Relaxed structures from a DFT study of one Mo atom on free-standing monolayer 1H-WS2 with O in place of one S of the upper face

They can include metastable forms and reference structures, such as a clean host or a free molecule. Learned potentials proposed many of the starting structures, and made any amorphous part.

A slab (MoOS53W27, net moment 2 μB), relaxed in r2SCAN+rVV10:
82
Lattice="14.2655 8.2362 0 -14.2655 8.2362 0 0 0 17" pbc="T T F"
S 0.211 0.66 6.596
S -2.061 13.196 6.691
S 11.25 8.158 6.861
S -4.739 2.747 7.048
S -1.577 2.94 6.984
S -4.927 13.6 7.019
Mo -0.823 15.101 6.952
S 1.711 2.916 7.1
S -6.354 5.486 7.134
S -3.179 5.526 7.137
S 6.302 5.468 7.14
S 0.027 5.569 7.131
S 4.756 8.244 7.129
S 7.935 8.215 7.05
S -11.044 8.269 7.107
S -0.002 10.917 7.125
S 3.131 11.008 7.148
S 6.322 10.99 7.103
S 4.702 13.749 7.149
S 4.773 2.756 7.172
S 3.195 5.535 7.165
S -7.932 8.223 7.167
S -4.79 8.19 7.183
S -1.599 8.215 7.176
S 1.597 8.242 7.156
S -3.265 10.792 7.15
S -6.391 10.912 7.159
S 1.318 13.856 7.291
W -1.4 1.058 8.374
W -3.23 14.446 8.416
W 9.599 9.105 8.539
W 1.635 1.033 8.565
W -3.152 3.652 8.634
W 0.027 3.715 8.64
W 7.925 6.391 8.642
W -1.637 11.761 8.632
W 3.212 3.717 8.737
W -7.941 6.386 8.71
W -4.775 6.368 8.725
W -1.58 6.395 8.722
W 1.605 6.43 8.729
W 4.771 6.432 8.718
W -11.142 6.456 8.719
W 0.002 9.129 8.724
W -9.511 9.155 8.726
W 3.183 9.165 8.705
W 6.373 9.151 8.651
W -4.803 11.84 8.683
W -7.924 11.888 8.732
W 1.521 11.889 8.717
W 4.738 11.906 8.688
W 7.938 11.867 8.652
W -6.364 9.113 8.75
W -3.208 9.073 8.76
W 0.065 14.828 9.07
O 0.06 0.233 9.625
S 11.301 8.157 9.926
S -1.539 2.683 10.149
S -1.678 13.669 10.142
S 1.579 2.763 10.229
S 8.038 8.249 10.159
S -11.168 8.291 10.248
S 9.559 10.88 10.157
S 6.359 10.968 10.221
S -4.727 13.73 10.175
S -6.356 5.422 10.261
S -3.168 5.427 10.259
S 0.014 5.479 10.271
S 3.196 5.533 10.306
S 6.376 5.517 10.264
S -7.955 8.198 10.299
S -4.79 8.171 10.322
S -1.576 8.2 10.306
S 1.61 8.254 10.289
S 4.806 8.274 10.256
S -3.203 10.942 10.267
S -9.5 10.984 10.304
S -6.348 10.963 10.298
S -0.044 10.964 10.266
S 3.162 10.992 10.258
S 4.728 13.732 10.258
S 1.682 13.669 10.404

A slab (MoOS53W27), relaxed in r2SCAN+rVV10:
82
Lattice="14.2655 8.2362 0 -14.2655 8.2362 0 0 0 17" pbc="T T F"
S -14.083 8.145 6.774
S -10.814 8.067 6.808
S -1.562 3.014 6.947
S -3.15 5.711 6.938
S 0.005 5.722 6.932
S 7.697 8.07 6.905
S 10.912 8.12 6.933
S 1.657 13.666 6.939
S 1.502 2.652 6.998
S -6.256 5.442 7.005
S 3.123 5.445 7.002
S 6.249 5.399 6.991
S -7.82 8.185 6.981
S 4.682 8.182 7.001
S -4.728 8.298 7.013
S 1.588 8.296 7.008
S -1.577 8.368 7.013
S -9.534 10.929 6.975
S 6.402 10.911 6.998
S -6.357 10.965 6.996
S -3.165 11.032 7.012
S 0.02 11.02 7
S 3.213 10.961 6.985
S 4.888 13.618 6.956
S -4.825 13.673 6.987
S -1.552 13.736 6.973
S 9.628 10.879 7.067
Mo -0.282 1.545 8.434
W -12.323 8.807 8.403
W 3.138 3.587 8.537
W -7.847 6.348 8.547
W -9.436 9.071 8.522
W 11.457 9.772 8.515
W 4.821 11.832 8.549
W 1.64 11.899 8.546
W -3.206 14.57 8.531
W 0.086 14.648 8.465
W 3.309 14.552 8.49
W -3.127 4.039 8.57
W -0.004 4.043 8.553
W 4.694 6.344 8.567
W 7.804 6.313 8.561
W -4.725 6.476 8.581
W 1.584 6.47 8.575
W -1.572 6.564 8.585
W 9.158 8.837 8.551
W 6.269 9.066 8.566
W -6.316 9.157 8.571
W -3.161 9.231 8.588
W 0.017 9.225 8.582
W 3.165 9.161 8.572
W -7.972 11.828 8.559
W 7.983 11.837 8.562
W -4.791 11.891 8.569
W -1.557 11.952 8.562
O -13.946 8.137 9.526
S 1.47 2.571 9.989
S 9.619 10.872 10.043
S -1.541 2.913 10.121
S -6.285 5.441 10.123
S 3.124 5.412 10.12
S 6.252 5.393 10.136
S -10.937 8.081 10.134
S 10.951 8.138 10.121
S -7.87 8.184 10.117
S 4.687 8.181 10.14
S 1.595 8.295 10.149
S -9.561 10.901 10.103
S 6.392 10.924 10.122
S -6.368 10.97 10.139
S 3.209 10.991 10.129
S -3.159 11.059 10.14
S 0.035 11.056 10.131
S -4.801 13.697 10.122
S 4.84 13.652 10.102
S -1.509 13.831 10.073
S 1.644 13.75 10.068
S -3.151 5.692 10.226
S 0.01 5.686 10.218
S 7.713 8.074 10.217
S -4.745 8.299 10.152
S -1.571 8.369 10.163

A slab (MoOS53W27, net moment 2 μB), relaxed in r2SCAN+rVV10:
82
Lattice="14.2655 8.2362 0 -14.2655 8.2362 0 0 0 17" pbc="T T F"
S 1.595 2.732 6.549
S -9.506 5.495 6.549
S -6.35 5.479 6.548
S -3.181 5.482 6.525
S 0.005 5.49 6.51
S 3.191 5.484 6.524
S 6.36 5.48 6.547
S 9.514 5.494 6.547
S -4.782 8.222 6.53
S -1.595 8.221 6.502
S 1.606 8.222 6.502
S 4.792 8.225 6.531
S -6.351 10.97 6.543
S -3.197 10.951 6.505
S 0.006 10.951 6.482
S 3.206 10.953 6.507
S 6.36 10.971 6.545
S -1.65 13.676 6.474
S 1.656 13.68 6.476
S -1.584 2.73 6.551
S -7.955 8.233 6.563
S 7.965 8.235 6.564
S -11.136 8.258 6.588
S 11.148 8.257 6.59
S -9.507 10.961 6.557
S 9.518 10.96 6.559
S 0.006 16.43 6.607
W 0 14.483 7.986
W -3.17 3.671 8.106
W 0.005 3.684 8.095
W 3.182 3.673 8.104
W -7.929 6.4 8.119
W -4.761 6.4 8.098
W -1.584 6.404 8.075
W 1.595 6.405 8.074
W 4.77 6.401 8.097
W 7.938 6.4 8.118
W -9.533 9.146 8.141
W -6.352 9.143 8.11
W -3.179 9.132 8.076
W 0.005 9.131 8.055
W 3.188 9.134 8.077
W 6.362 9.143 8.111
W 9.544 9.145 8.142
W -1.598 11.85 8.051
W -7.923 11.889 8.114
W -4.754 11.881 8.095
W 1.607 11.854 8.052
W 4.762 11.883 8.096
W 7.933 11.888 8.116
W -3.153 14.628 8.107
W 3.161 14.631 8.109
W -1.52 0.96 8.161
W 1.535 0.961 8.159
O 0.011 0.609 9.531
S 0.005 5.515 9.646
S -1.579 8.231 9.631
S 1.588 8.232 9.631
S 0.005 10.95 9.611
S -3.165 10.954 9.641
S 3.173 10.957 9.643
S -1.582 13.669 9.638
S 1.583 13.678 9.639
S -4.742 2.75 9.685
S -1.587 2.812 9.68
S 1.599 2.814 9.678
S 4.753 2.751 9.684
S -6.335 5.486 9.675
S -3.165 5.507 9.656
S 3.175 5.508 9.655
S 6.345 5.486 9.674
S -11.159 8.223 9.704
S -7.933 8.229 9.687
S -4.754 8.228 9.658
S 4.763 8.23 9.659
S 7.943 8.228 9.687
S 11.172 8.22 9.705
S -6.333 10.974 9.671
S 6.342 10.974 9.672
S -4.743 13.708 9.668
S 4.75 13.71 9.669
Mo -0.021 15.423 10.526

A slab (MoOS53W27, net moment 2 μB), relaxed in r2SCAN+rVV10:
82
Lattice="14.2655 8.2362 0 -14.2655 8.2362 0 0 0 17" pbc="T T F"
S -0.012 0.355 6.68
S -1.935 13.547 6.826
S 1.911 13.547 6.827
S -1.642 2.833 6.993
S 1.618 2.833 6.993
S -0.012 5.536 7.03
S -11.093 8.248 7.045
S 11.069 8.248 7.045
S -0.012 10.954 7.034
S 4.754 2.751 7.071
S -9.453 5.487 7.082
S -6.346 5.487 7.09
S -3.201 5.517 7.062
S 3.177 5.517 7.062
S 6.322 5.488 7.09
S 9.429 5.487 7.082
S -7.942 8.236 7.088
S -4.799 8.226 7.083
S -1.615 8.237 7.052
S 1.591 8.237 7.052
S 4.774 8.227 7.083
S 7.918 8.236 7.088
S -3.242 10.924 7.059
S 3.218 10.925 7.06
S -6.376 10.971 7.085
S 6.352 10.971 7.086
S 9.487 10.987 7.072
Mo -0.012 14.634 7.371
W -1.56 0.992 8.504
W 1.536 0.992 8.504
W -3.185 3.686 8.615
W -0.012 3.692 8.563
W 3.16 3.686 8.615
W -1.599 6.415 8.616
W 1.575 6.415 8.616
W 11.058 6.389 8.605
W -3.204 9.131 8.633
W -0.012 9.143 8.602
W 3.18 9.131 8.633
W -9.542 9.157 8.633
W 9.518 9.157 8.633
W -4.793 11.884 8.64
W -1.632 11.855 8.578
W 1.609 11.855 8.578
W 4.769 11.884 8.641
W 3.183 14.625 8.605
W 6.318 3.658 8.653
W -7.919 6.407 8.657
W -4.771 6.407 8.65
W 4.747 6.407 8.65
W 7.895 6.407 8.657
W -6.37 9.149 8.656
W 6.346 9.149 8.657
W 7.923 11.894 8.653
W -0.012 14.894 9.561
O -0.012 0.332 9.713
S -1.576 2.748 10.13
S 1.552 2.748 10.13
S -11.199 8.255 10.133
S 11.176 8.255 10.133
S -0.012 10.981 10.128
S -4.741 2.746 10.2
S 4.717 2.747 10.2
S -9.51 5.495 10.194
S -6.342 5.486 10.223
S -3.167 5.497 10.196
S -0.012 5.487 10.165
S 3.143 5.497 10.196
S 6.317 5.486 10.223
S 9.486 5.495 10.194
S -7.967 8.244 10.217
S -4.778 8.232 10.215
S -1.59 8.236 10.183
S 1.566 8.236 10.183
S 4.753 8.232 10.215
S 7.943 8.243 10.217
S -6.364 10.98 10.219
S -3.19 10.957 10.18
S 3.166 10.957 10.18
S 6.34 10.98 10.22
S -1.767 13.596 10.319
S 1.743 13.596 10.32

A slab (MoOS53W27), relaxed in r2SCAN+rVV10:
82
Lattice="14.2655 8.2362 0 -14.2655 8.2362 0 0 0 17" pbc="T T F"
S 10.871 8.105 6.604
S 0.125 16.369 6.743
S -4.759 2.792 6.847
S -1.601 2.983 6.84
S -1.539 13.682 6.81
S 1.627 13.655 6.833
S 4.782 13.689 6.843
S -6.351 5.496 6.854
S 6.302 5.467 6.921
S -3.19 5.558 6.897
S -11.058 8.217 6.866
S -7.939 8.249 6.887
S 1.587 8.203 6.912
S 4.744 8.174 6.907
S 7.888 8.221 6.862
S -4.777 8.28 6.868
S -1.594 8.252 6.887
S 0.001 10.948 6.858
S 3.193 10.923 6.856
S 6.342 10.941 6.86
S -6.388 10.996 6.898
S -3.188 10.99 6.867
S -4.791 13.689 6.852
S 4.677 2.751 6.959
S 3.133 5.408 6.977
S -0.003 5.507 6.959
S 1.463 2.674 7.097
W 12.592 9.143 7.856
W -3.13 14.627 8.331
W -7.928 6.392 8.424
W 7.928 6.4 8.438
W -4.793 6.456 8.426
W 6.337 9.127 8.445
W -6.356 9.168 8.449
W -3.183 9.179 8.44
W 9.531 9.173 8.353
W 1.611 11.846 8.409
W -4.768 11.899 8.44
W -1.578 11.898 8.414
W 4.768 11.863 8.418
W 7.914 11.891 8.417
W 0.067 14.586 8.391
W 3.21 14.592 8.411
W -3.22 3.741 8.475
W 6.31 3.65 8.493
W 1.578 6.411 8.514
W 4.736 6.371 8.503
W -1.602 6.464 8.483
W -12.637 8.914 8.534
W -9.516 9.13 8.476
W 3.18 9.127 8.457
W -0.006 9.154 8.451
W 3.1 3.598 8.56
W -0.131 3.784 8.649
S 11.355 8.337 9.75
O 0.445 16.061 9.761
Mo -0.684 1.25 9.921
S -1.551 13.762 9.944
S -6.354 5.485 9.986
S 6.36 5.491 10.043
S 9.568 5.527 9.961
S -3.257 5.599 10.01
S -7.914 8.211 10.011
S 4.764 8.224 10.034
S 7.987 8.248 9.969
S -4.773 8.271 10.004
S -1.609 8.296 10.028
S 1.586 8.269 10.037
S -6.341 10.988 10.027
S -3.166 11.012 9.997
S 0.003 10.993 9.988
S 3.188 10.964 9.995
S 6.346 10.965 9.992
S 9.489 10.968 9.977
S 1.623 13.648 9.963
S 4.775 13.681 9.985
S 3.148 5.46 10.089
S -0.015 5.639 10.113
S -11.018 8.122 10.055
S -9.53 10.942 10.074
S 1.431 2.595 10.163
S -1.739 3.277 10.396

A slab (MoOS53W27, net moment 2 μB), relaxed in r2SCAN+rVV10:
82
Lattice="14.2655 8.2362 0 -14.2655 8.2362 0 0 0 17" pbc="T T F"
S 10.731 8.015 6.67
S -10.796 8.103 6.881
S 7.731 8.171 6.947
S -1.587 2.93 7.044
S 6.262 5.45 7.034
S -6.295 5.504 7.015
S -14.118 8.207 6.961
S -7.806 8.22 7.024
S 4.658 8.199 7.036
S 6.31 10.947 6.995
S -6.345 10.967 7.043
S 3.151 10.966 7.037
S 9.44 11.004 6.967
S -4.843 13.646 7
S 4.852 13.649 6.992
S 1.623 13.705 7.039
S -1.524 13.784 7.045
S 4.748 2.741 7.057
S 3.111 5.459 7.094
S -3.169 5.55 7.053
S -0.004 5.635 7.05
S -4.701 8.269 7.055
S -1.586 8.293 7.089
S 1.552 8.264 7.09
S -3.15 11.024 7.065
S -0.014 11.013 7.076
S 1.535 2.685 7.185
W 11.975 9.149 8.236
W 11.001 6.412 8.494
W -12.219 8.847 8.543
W 9.292 9.102 8.478
W -3.234 3.696 8.571
W -10.954 6.337 8.558
W -7.867 6.378 8.581
W -4.741 6.436 8.613
W 4.705 6.386 8.622
W 7.85 6.382 8.562
W -9.386 9.106 8.589
W 6.255 9.117 8.569
W -6.285 9.153 8.616
W -3.158 9.207 8.642
W 3.143 9.164 8.628
W -7.933 11.873 8.613
W -4.777 11.888 8.608
W 1.604 11.904 8.615
W 4.771 11.856 8.58
W 7.896 11.89 8.553
W -1.582 11.978 8.626
W 0.109 14.703 8.604
W 3.182 3.632 8.658
W -0.028 3.977 8.711
W -1.593 6.475 8.663
W 1.565 6.453 8.677
W -0.013 9.202 8.657
Mo -0.173 1.485 8.786
O -13.713 8.096 9.776
S 9.475 5.505 10.119
S 7.819 8.206 10.124
S 10.893 8.222 10.054
S 6.337 10.948 10.135
S 9.43 10.93 10.094
S 4.838 13.659 10.149
S -1.567 13.899 10.12
S 1.593 2.643 10.199
S -1.665 2.774 10.214
S -6.319 5.463 10.15
S -3.203 5.49 10.181
S 3.161 5.468 10.214
S 6.316 5.474 10.165
S -10.838 8.094 10.231
S -7.829 8.199 10.168
S 4.716 8.224 10.18
S -4.725 8.255 10.197
S -1.603 8.308 10.226
S 1.58 8.297 10.224
S -9.483 10.941 10.185
S -6.339 10.98 10.185
S 3.184 10.996 10.18
S -3.164 11.057 10.193
S -0.005 11.057 10.196
S 1.659 13.743 10.152
S -0.024 5.665 10.33
